Relaxed structures from a DFT study of the reaction Hf(NMe2)3* → Hf(NMe2)2* + NMe2* (further dissociation; following Hf(NMe2)4 → Hf(NMe2)3* + NMe2*; the grafted Hf is bonded to three O of the surface) on bare anatase TiO2(101)

They can include metastable forms and reference structures, such as a clean host or a free molecule. Learned potentials proposed many of the starting structures, and made any amorphous part.

A slab (C8H24HfN4O96Ti48), relaxed in r2SCAN+rVV10 with the first 36 atoms held:
181
Lattice="11.3252 0 0 0 10.2475 0 0 0 30" pbc="T T F"
O 3.773 1.525 6
O 7.548 1.525 6
O 11.323 1.525 6
O 1.886 6.649 6
O 5.661 6.649 6
O 9.436 6.649 6
O 1.886 3.627 6.66
O 5.661 3.627 6.66
O 9.436 3.627 6.66
O 3.773 8.751 6.66
O 7.548 8.751 6.66
O 11.323 8.751 6.66
Ti 3.774 3.12 6.878
Ti 7.549 3.12 6.878
Ti 11.324 3.12 6.878
Ti 1.886 8.243 6.878
Ti 5.661 8.243 6.878
Ti 9.436 8.243 6.878
Ti 3.773 0.345 7.408
Ti 7.548 0.345 7.408
Ti 11.323 0.345 7.408
O 3.773 5.083 7.402
O 7.548 5.083 7.402
O 11.324 5.083 7.402
Ti 1.885 5.469 7.408
Ti 5.66 5.469 7.408
Ti 9.435 5.469 7.408
O 1.886 10.207 7.402
O 5.661 10.207 7.402
O 9.436 10.207 7.402
O 3.774 2.171 8.378
O 7.549 2.171 8.378
O 11.324 2.171 8.378
O 1.886 7.295 8.378
O 5.661 7.295 8.378
O 9.436 7.295 8.378
O -0.001 10.174 9.441
O 1.887 5.037 9.472
O 5.666 5.038 9.47
O 9.438 5.034 9.46
O 3.776 10.164 9.454
O 7.54 10.169 9.454
Ti 0 1.681 10.313
Ti 3.777 1.692 10.282
Ti 7.555 1.673 10.322
Ti 1.883 6.756 10.308
Ti 5.662 6.779 10.316
Ti 9.426 6.777 10.316
O 1.892 2.072 10.382
O 5.662 2.074 10.379
O 9.439 2.078 10.37
O 3.772 7.195 10.366
O 7.541 7.189 10.375
O 11.322 7.182 10.369
O 1.889 8.693 10.93
O 5.656 8.689 10.944
O 9.429 8.687 10.928
O 0.004 3.566 10.967
O 3.779 3.562 10.954
O 7.549 3.565 10.964
Ti 5.667 3.944 11.044
Ti 9.439 3.946 11.034
Ti 3.765 9.047 10.99
Ti 7.544 9.074 10.994
Ti 11.323 9.057 10.964
Ti 1.891 3.931 11.084
O 3.78 0.627 11.827
O 7.565 0.62 11.846
O 11.318 0.619 11.834
O 9.412 5.737 11.844
O 1.911 5.749 11.862
O 5.628 5.747 11.861
O 0.006 8.667 12.901
O 1.913 3.548 13.009
O 5.665 3.548 13.002
O 9.445 3.539 12.994
O 3.774 8.685 13.01
O 7.518 8.681 12.963
Ti 3.781 0.318 13.687
Ti 0.009 0.225 13.759
Ti 7.568 0.222 13.811
Ti 1.88 5.284 13.799
Ti 5.644 5.331 13.807
Ti 9.413 5.305 13.81
O 11.321 5.695 13.811
O 1.89 0.632 13.86
O 5.668 0.618 13.883
O 9.453 0.582 13.903
O 7.521 5.723 13.87
O 3.76 5.751 13.931
O 7.572 2.097 14.427
O 9.42 7.219 14.369
Ti 11.314 7.567 14.391
O 3.79 2.101 14.513
O 11.324 2.08 14.462
O 1.891 7.212 14.464
O 5.634 7.224 14.505
Ti 3.745 7.617 14.548
Ti 7.534 7.616 14.481
Ti 5.694 2.477 14.6
Ti 9.456 2.481 14.601
Ti 1.877 2.429 14.723
O 0.061 9.305 15.267
O 3.715 9.526 15.328
O 1.821 4.28 15.392
O 5.618 4.277 15.359
O 9.431 4.28 15.37
O 7.549 9.388 15.358
O 11.261 7.072 16.329
O 7.588 7.16 16.414
O 1.844 2.069 16.55
O 5.855 2.086 16.524
O 9.435 2.053 16.508
O 3.732 7.435 16.656
Ti 3.728 9.332 17.11
Ti 11.323 8.913 17.199
Ti 1.836 3.833 17.327
Ti 5.606 3.896 17.33
O 3.732 4.351 17.276
Ti 9.343 3.818 17.415
O 7.481 4.264 17.375
Ti 7.619 8.974 17.386
O 11.299 0.535 17.477
O 11.295 4.129 17.529
O 9.458 9.283 17.461
O 5.665 9.42 17.466
O 1.913 9.367 17.641
Ti 7.524 6.198 17.9
Ti 11.264 6.16 17.864
O 3.856 0.758 18.007
Ti 3.709 6.138 17.979
Ti 5.792 0.998 18.079
Ti 9.573 1.081 18.118
O 1.818 5.723 18.07
O 5.639 5.741 18.071
O 9.391 5.683 18.143
O 7.649 0.532 18.211
Ti 1.562 0.96 18.482
O 11.301 7.746 18.696
O 9.161 2.749 18.835
O 5.292 2.856 18.842
O 7.532 7.79 18.801
O 2.204 2.815 18.901
N 11.061 1.215 19.739
H 1.925 7.78 19.679
N 3.804 6.821 19.765
H 10.654 9.374 19.932
Hf 3.738 2.003 20.042
O 2.373 0.537 20.057
H 11.298 3.278 20.092
H 4.688 9.1 20.077
N 5.573 0.758 20.223
H 5.832 6.827 20.352
C 2.64 7.416 20.412
C 10.802 0.016 20.546
H 6.406 9.078 20.493
H 6.827 2.421 20.619
C 11.126 2.356 20.643
C 5.462 9.611 20.646
C 4.866 6.467 20.706
H 7.609 0.843 20.787
H 4.943 5.384 20.858
C 6.676 1.396 20.955
H 2.939 8.27 21.029
H 2.451 4.558 21.113
H 2.125 6.695 21.061
H 9.907 0.165 21.166
H 10.193 2.461 21.208
H 0.323 10.06 21.215
H 0.626 2.208 21.352
H 4.667 6.923 21.68
H 5.204 9.544 21.713
N 3.521 2.912 21.846
H 6.479 1.399 22.034
C 2.747 4.114 22.067
H 1.83 3.904 22.638
H 3.316 4.871 22.625
H 4.365 1.294 22.895
C 3.871 2.252 23.086
H 2.978 2.044 23.693
H 4.554 2.86 23.698

A slab (C8H24HfN4O96Ti48), relaxed in r2SCAN+rVV10 with the first 36 atoms held:
181
Lattice="11.3252 0 0 0 10.2475 0 0 0 30" pbc="T T F"
O 3.773 1.525 6
O 7.548 1.525 6
O 11.323 1.525 6
O 1.886 6.649 6
O 5.661 6.649 6
O 9.436 6.649 6
O 1.886 3.627 6.66
O 5.661 3.627 6.66
O 9.436 3.627 6.66
O 3.773 8.751 6.66
O 7.548 8.751 6.66
O 11.323 8.751 6.66
Ti 3.774 3.12 6.878
Ti 7.549 3.12 6.878
Ti 11.324 3.12 6.878
Ti 1.886 8.243 6.878
Ti 5.661 8.243 6.878
Ti 9.436 8.243 6.878
Ti 3.773 0.345 7.408
Ti 7.548 0.345 7.408
Ti 11.323 0.345 7.408
O 3.773 5.083 7.402
O 7.548 5.083 7.402
O 11.324 5.083 7.402
Ti 1.885 5.469 7.408
Ti 5.66 5.469 7.408
Ti 9.435 5.469 7.408
O 1.886 10.207 7.402
O 5.661 10.207 7.402
O 9.436 10.207 7.402
O 3.774 2.171 8.378
O 7.549 2.171 8.378
O 11.324 2.171 8.378
O 1.886 7.295 8.378
O 5.661 7.295 8.378
O 9.436 7.295 8.378
O -0.001 10.174 9.44
O 1.887 5.036 9.473
O 5.666 5.037 9.47
O 9.438 5.034 9.459
O 3.775 10.164 9.453
O 7.54 10.17 9.453
Ti 0.001 1.682 10.313
Ti 3.777 1.693 10.281
Ti 7.554 1.675 10.321
Ti 1.883 6.754 10.31
Ti 5.661 6.778 10.317
Ti 9.427 6.778 10.316
O 1.892 2.073 10.383
O 5.662 2.076 10.379
O 9.439 2.078 10.369
O 3.772 7.194 10.366
O 7.541 7.188 10.375
O 11.323 7.182 10.369
O 1.889 8.692 10.929
O 5.656 8.689 10.941
O 9.429 8.686 10.927
O 0.004 3.566 10.967
O 3.779 3.562 10.957
O 7.549 3.566 10.966
Ti 5.666 3.945 11.046
Ti 9.439 3.946 11.032
Ti 3.764 9.047 10.987
Ti -0.001 9.058 10.962
Ti 7.544 9.073 10.991
Ti 1.891 3.932 11.087
O 3.781 0.626 11.826
O 7.564 0.621 11.846
O 11.318 0.619 11.833
O 9.413 5.736 11.844
O 1.91 5.748 11.865
O 5.628 5.747 11.863
O 0.008 8.667 12.9
O 1.913 3.546 13.012
O 5.663 3.548 13.005
O 9.445 3.537 12.992
O 3.775 8.683 13.008
O 7.515 8.68 12.958
Ti 3.779 0.319 13.684
Ti 0.013 0.226 13.759
Ti 7.568 0.223 13.808
Ti 1.88 5.278 13.807
Ti 5.643 5.326 13.815
Ti 9.414 5.305 13.809
O 11.322 5.692 13.814
O 1.89 0.634 13.855
O 5.667 0.615 13.888
O 9.454 0.583 13.899
O 3.761 5.749 13.933
O 7.521 5.72 13.868
O 7.57 2.095 14.432
O 9.421 7.219 14.36
Ti 11.315 7.567 14.389
O 0.001 2.08 14.462
O 3.789 2.099 14.515
O 1.891 7.21 14.467
O 5.633 7.224 14.505
Ti 3.745 7.616 14.544
Ti 7.534 7.613 14.473
Ti 5.692 2.477 14.604
Ti 9.458 2.479 14.595
Ti 1.878 2.432 14.73
O 0.068 9.306 15.267
O 3.697 9.523 15.322
O 1.827 4.274 15.397
O 5.618 4.277 15.366
O 9.428 4.278 15.369
O 7.558 9.383 15.351
O 11.25 7.074 16.323
O 7.593 7.153 16.408
O 9.45 2.049 16.501
O 5.839 2.087 16.524
O 1.843 2.062 16.559
O 3.736 7.434 16.666
Ti 3.717 9.329 17.102
Ti 0.007 8.909 17.201
Ti 5.613 3.873 17.345
O 3.742 4.33 17.295
Ti 1.834 3.822 17.353
Ti 9.339 3.811 17.412
O 7.478 4.256 17.37
Ti 7.633 8.964 17.371
O 5.665 9.405 17.439
O 11.315 0.533 17.485
O 11.288 4.118 17.539
O 9.469 9.282 17.458
O 1.916 9.36 17.658
Ti 7.521 6.195 17.897
Ti 11.259 6.153 17.853
O 3.852 0.754 18.002
O 1.812 5.723 18.022
Ti 3.712 6.118 17.973
Ti 5.797 0.955 18.06
Ti 9.581 1.076 18.105
O 5.644 5.73 18.078
O 9.385 5.674 18.141
O 7.656 0.528 18.171
Ti 1.576 0.984 18.481
O 11.293 7.736 18.691
O 9.139 2.736 18.825
O 7.535 7.79 18.792
O 2.204 2.819 18.916
O 5.325 2.828 18.88
H 1.929 7.852 19.643
N 11.072 1.245 19.732
N 3.716 6.731 19.783
H 11.243 3.321 20.036
H 4.443 9.101 20.025
H 10.735 9.397 19.957
O 2.387 0.567 20.077
Hf 3.797 1.96 20.064
N 5.578 0.627 20.151
H 5.458 5.722 20.394
C 2.534 7.333 20.38
H 6.153 8.847 20.398
C 10.834 0.056 20.557
H 7.02 2.119 20.575
C 11.101 2.409 20.609
C 5.294 9.502 20.571
H 7.589 0.455 20.758
C 4.583 6.209 20.818
C 6.732 1.122 20.907
H 1.907 6.567 20.862
H 9.916 0.184 21.149
H 2.826 8.061 21.146
H 10.164 2.497 21.172
H 0.601 2.312 21.324
H 0.341 10.141 21.253
H 4.037 5.483 21.433
H 4.919 7.013 21.486
H 5.046 9.481 21.642
H 5.663 3.673 21.9
H 6.508 1.149 21.98
N 3.853 2.596 22
H 2.15 1.491 22.555
C 4.924 3.342 22.632
C 2.887 2.163 22.997
H 4.543 4.234 23.148
H 5.442 2.733 23.386
H 2.356 3.016 23.443
H 3.386 1.623 23.815

A slab (C8H24HfN4O96Ti48), relaxed in r2SCAN+rVV10 with the first 36 atoms held:
181
Lattice="11.3252 0 0 0 10.2475 0 0 0 30" pbc="T T F"
O 3.773 1.525 6
O 7.548 1.525 6
O 11.323 1.525 6
O 1.886 6.649 6
O 5.661 6.649 6
O 9.436 6.649 6
O 1.886 3.627 6.66
O 5.661 3.627 6.66
O 9.436 3.627 6.66
O 3.773 8.751 6.66
O 7.548 8.751 6.66
O 11.323 8.751 6.66
Ti 3.774 3.12 6.878
Ti 7.549 3.12 6.878
Ti 11.324 3.12 6.878
Ti 1.886 8.243 6.878
Ti 5.661 8.243 6.878
Ti 9.436 8.243 6.878
Ti 3.773 0.345 7.408
Ti 7.548 0.345 7.408
Ti 11.323 0.345 7.408
O 3.773 5.083 7.402
O 7.548 5.083 7.402
O 11.324 5.083 7.402
Ti 1.885 5.469 7.408
Ti 5.66 5.469 7.408
Ti 9.435 5.469 7.408
O 1.886 10.207 7.402
O 5.661 10.207 7.402
O 9.436 10.207 7.402
O 3.774 2.171 8.378
O 7.549 2.171 8.378
O 11.324 2.171 8.378
O 1.886 7.295 8.378
O 5.661 7.295 8.378
O 9.436 7.295 8.378
O 0 10.174 9.44
O 1.887 5.036 9.473
O 5.666 5.038 9.47
O 9.438 5.034 9.459
O 3.775 10.164 9.454
O 7.54 10.17 9.453
Ti 0 1.683 10.313
Ti 3.777 1.693 10.282
Ti 7.553 1.675 10.321
Ti 1.883 6.755 10.31
Ti 5.661 6.78 10.318
Ti 9.427 6.779 10.316
O 1.892 2.073 10.382
O 5.662 2.076 10.378
O 9.438 2.078 10.369
O 3.771 7.195 10.366
O 7.541 7.189 10.375
O 11.323 7.182 10.369
O 1.889 8.693 10.929
O 5.655 8.688 10.941
O 9.429 8.687 10.927
O 0.004 3.566 10.967
O 3.779 3.562 10.957
O 7.549 3.566 10.965
Ti 5.666 3.946 11.044
Ti 9.439 3.947 11.031
Ti 3.765 9.048 10.989
Ti 0 9.058 10.962
Ti 7.545 9.074 10.991
Ti 1.891 3.932 11.086
O 3.781 0.626 11.826
O 7.564 0.621 11.846
O 11.319 0.62 11.833
O 9.413 5.736 11.843
O 1.91 5.748 11.864
O 5.628 5.747 11.862
O 0.007 8.668 12.9
O 1.913 3.546 13.012
O 5.663 3.548 13.005
O 9.445 3.537 12.992
O 3.776 8.685 13.009
O 7.515 8.681 12.957
Ti 3.78 0.317 13.685
Ti 0.013 0.227 13.759
Ti 7.569 0.225 13.808
Ti 1.879 5.277 13.807
Ti 5.644 5.327 13.813
Ti 9.414 5.305 13.809
O 11.321 5.692 13.814
O 1.89 0.634 13.856
O 5.666 0.616 13.887
O 9.454 0.583 13.899
O 3.76 5.749 13.934
O 7.521 5.72 13.867
O 7.571 2.095 14.433
O 9.42 7.219 14.359
Ti 11.316 7.568 14.388
O 0.001 2.08 14.462
O 3.789 2.1 14.515
O 1.89 7.211 14.463
O 5.634 7.224 14.502
Ti 3.745 7.614 14.547
Ti 7.534 7.614 14.472
Ti 5.691 2.478 14.602
Ti 9.457 2.48 14.594
Ti 1.878 2.432 14.729
O 0.068 9.306 15.267
O 3.699 9.523 15.325
O 1.826 4.275 15.397
O 5.619 4.278 15.365
O 9.427 4.278 15.369
O 7.557 9.384 15.351
O 11.252 7.073 16.322
O 7.593 7.153 16.406
O 9.451 2.049 16.502
O 5.839 2.088 16.525
O 1.843 2.062 16.559
O 3.736 7.431 16.657
Ti 3.718 9.327 17.105
Ti 0.008 8.909 17.2
Ti 5.611 3.875 17.344
O 3.74 4.332 17.292
Ti 1.835 3.822 17.353
Ti 9.339 3.811 17.412
O 7.477 4.256 17.372
Ti 7.634 8.965 17.37
O 5.665 9.404 17.441
O 11.316 0.533 17.486
O 11.288 4.119 17.539
O 9.469 9.282 17.458
O 1.917 9.358 17.659
Ti 7.521 6.196 17.896
Ti 11.259 6.153 17.852
O 3.852 0.752 18.004
O 1.813 5.724 18.026
Ti 3.711 6.121 17.97
Ti 5.797 0.957 18.06
Ti 9.582 1.076 18.105
O 5.642 5.733 18.075
O 9.385 5.675 18.139
O 7.656 0.529 18.169
Ti 1.577 0.982 18.482
O 11.291 7.736 18.69
O 9.141 2.736 18.825
O 7.535 7.79 18.792
O 2.204 2.818 18.916
O 5.321 2.831 18.877
H 1.906 7.835 19.638
N 11.073 1.244 19.733
N 3.72 6.757 19.774
H 11.245 3.32 20.038
H 4.469 9.101 20.039
H 10.733 9.396 19.957
O 2.389 0.566 20.079
Hf 3.797 1.962 20.065
N 5.587 0.639 20.153
H 5.494 5.804 20.386
C 2.533 7.344 20.377
H 6.182 8.867 20.412
C 10.835 0.054 20.557
H 7.018 2.146 20.565
C 11.103 2.407 20.611
C 5.316 9.515 20.582
H 7.602 0.487 20.754
C 4.602 6.26 20.81
C 6.739 1.148 20.903
H 1.932 6.575 20.884
H 2.82 8.095 21.123
H 9.92 0.183 21.153
H 10.166 2.495 21.173
H 0.602 2.31 21.325
H 0.344 10.136 21.251
H 4.078 5.514 21.421
H 4.908 7.071 21.483
H 5.071 9.499 21.654
H 5.654 3.697 21.888
H 6.518 1.178 21.976
N 3.852 2.607 21.997
H 2.156 1.495 22.562
C 4.92 3.362 22.623
C 2.891 2.171 22.999
H 4.533 4.253 23.139
H 5.445 2.759 23.378
H 2.358 3.023 23.445
H 3.396 1.636 23.816

A slab (C8H24HfN4O96Ti48), relaxed in r2SCAN+rVV10 with the first 36 atoms held:
181
Lattice="11.3252 0 0 0 10.2475 0 0 0 30" pbc="T T F"
O 3.773 1.525 6
O 7.548 1.525 6
O 11.323 1.525 6
O 1.886 6.649 6
O 5.661 6.649 6
O 9.436 6.649 6
O 1.886 3.627 6.66
O 5.661 3.627 6.66
O 9.436 3.627 6.66
O 3.773 8.751 6.66
O 7.548 8.751 6.66
O 11.323 8.751 6.66
Ti 3.774 3.12 6.878
Ti 7.549 3.12 6.878
Ti 11.324 3.12 6.878
Ti 1.886 8.243 6.878
Ti 5.661 8.243 6.878
Ti 9.436 8.243 6.878
Ti 3.773 0.345 7.408
Ti 7.548 0.345 7.408
Ti 11.323 0.345 7.408
O 3.773 5.083 7.402
O 7.548 5.083 7.402
O 11.324 5.083 7.402
Ti 1.885 5.469 7.408
Ti 5.66 5.469 7.408
Ti 9.435 5.469 7.408
O 1.886 10.207 7.402
O 5.661 10.207 7.402
O 9.436 10.207 7.402
O 3.774 2.171 8.378
O 7.549 2.171 8.378
O 11.324 2.171 8.378
O 1.886 7.295 8.378
O 5.661 7.295 8.378
O 9.436 7.295 8.378
O 0.001 10.168 9.442
O 1.883 5.037 9.468
O 5.661 5.041 9.47
O 9.434 5.04 9.454
O 3.777 10.161 9.453
O 7.543 10.167 9.451
Ti 3.776 1.686 10.287
Ti 7.547 1.671 10.323
Ti 11.321 1.677 10.318
Ti 1.887 6.777 10.317
Ti 5.668 6.771 10.312
Ti 9.432 6.794 10.323
O 1.887 2.072 10.375
O 5.657 2.072 10.385
O 9.436 2.076 10.369
O 0.003 7.186 10.367
O 3.774 7.196 10.364
O 7.548 7.192 10.373
O 3.771 3.562 10.95
O 1.89 8.688 10.936
O 5.659 8.693 10.949
O 9.436 8.688 10.935
O 0 3.565 10.955
O 7.545 3.567 10.956
Ti 1.886 3.941 11.036
Ti 9.433 3.954 10.999
Ti 3.778 9.049 10.991
Ti 0.004 9.068 10.969
Ti 7.544 9.078 10.993
Ti 5.66 3.942 11.062
O 3.765 0.616 11.827
O 7.558 0.613 11.84
O 11.323 0.607 11.834
O 9.442 5.739 11.847
O 1.914 5.74 11.863
O 5.645 5.76 11.858
O 0.014 8.65 12.927
O 1.889 3.534 12.995
O 9.429 3.543 12.962
O 5.642 3.569 12.993
O 3.766 8.667 13.007
O 7.541 8.666 12.963
Ti 3.782 0.278 13.696
Ti 7.539 0.193 13.82
Ti 11.317 0.19 13.785
O 5.66 0.623 13.83
Ti 1.894 5.301 13.808
Ti 5.674 5.305 13.804
Ti 9.43 5.321 13.817
O 1.888 0.581 13.872
O 9.434 0.559 13.869
O 0.012 5.689 13.857
O 3.78 5.737 13.933
O 7.55 5.722 13.852
O 7.558 2.081 14.425
O 11.315 2.072 14.388
O 9.442 7.207 14.396
Ti 0.007 7.59 14.44
O 3.759 2.089 14.473
Ti 9.431 2.467 14.481
O 1.899 7.203 14.472
O 5.655 7.219 14.493
Ti 7.54 7.613 14.496
Ti 1.866 2.437 14.578
Ti 5.674 2.441 14.641
Ti 3.779 7.594 14.553
O 0.023 9.328 15.317
O 3.859 9.496 15.338
O 1.908 4.232 15.372
O 9.434 4.222 15.364
O 5.718 4.305 15.379
O 7.489 9.369 15.362
O 9.459 1.938 16.407
O 7.622 7.099 16.416
O 11.286 7.053 16.381
O 1.725 1.983 16.501
O 5.699 2.084 16.455
O 3.734 7.346 16.622
Ti 3.911 9.226 17.124
O 9.447 9.293 17.247
Ti 5.694 3.7 17.269
Ti 1.915 3.79 17.324
O 3.831 4.229 17.316
Ti 11.289 8.836 17.324
Ti 9.447 3.721 17.39
Ti 7.5 8.893 17.44
O 1.844 9.333 17.369
O 0.015 4.075 17.468
O 7.555 4.1 17.473
O 5.673 9.083 17.493
Ti 9.482 0.924 17.891
Ti 3.846 6.047 17.946
Ti 0.004 6.077 17.867
Ti 7.583 6.107 17.884
O 1.877 5.628 18.023
Ti 1.78 0.868 18.054
O 9.461 5.561 18.134
O 5.721 5.718 18.054
O 3.651 0.518 18.199
O 11.255 0.413 18.252
O 7.726 0.386 18.443
O 9.386 2.541 18.795
O 2.3 2.75 18.806
O 7.654 7.68 18.812
O 11.296 7.668 18.758
O 5.523 2.82 19.058
Ti 6.733 1.481 19.679
N 3.705 6.752 19.721
H 5.578 7.728 19.686
Hf 3.836 1.858 19.935
H 2.762 9.012 20.082
N 1.939 0.698 20.228
O 5.405 0.565 20.316
H 1.671 6.78 20.299
C 4.856 7.339 20.398
H 8.217 3.885 20.47
H 1.037 9.042 20.467
H 0.723 2.391 20.57
C 2.628 6.387 20.644
C 1.994 9.546 20.641
H 11.215 0.835 20.742
H 2.529 5.302 20.757
C 0.833 1.365 20.921
H 5.367 6.605 21.036
H 4.541 8.173 21.036
H 4.969 4.41 21.086
N 7.634 2.021 21.251
C 8.315 3.292 21.381
H 9.389 3.158 21.565
H 2.831 6.806 21.634
H 2.227 9.46 21.713
N 3.869 2.752 21.773
H 1.005 1.385 22.004
C 4.646 3.949 22.024
H 7.891 3.868 22.215
H 7.018 0.365 22.378
C 7.571 1.295 22.502
H 5.548 3.723 22.614
H 4.068 4.699 22.582
H 3.012 1.149 22.83
H 8.58 1.055 22.866
C 3.49 2.114 23.014
H 7.073 1.893 23.28
H 4.37 1.929 23.649
H 2.789 2.73 23.598
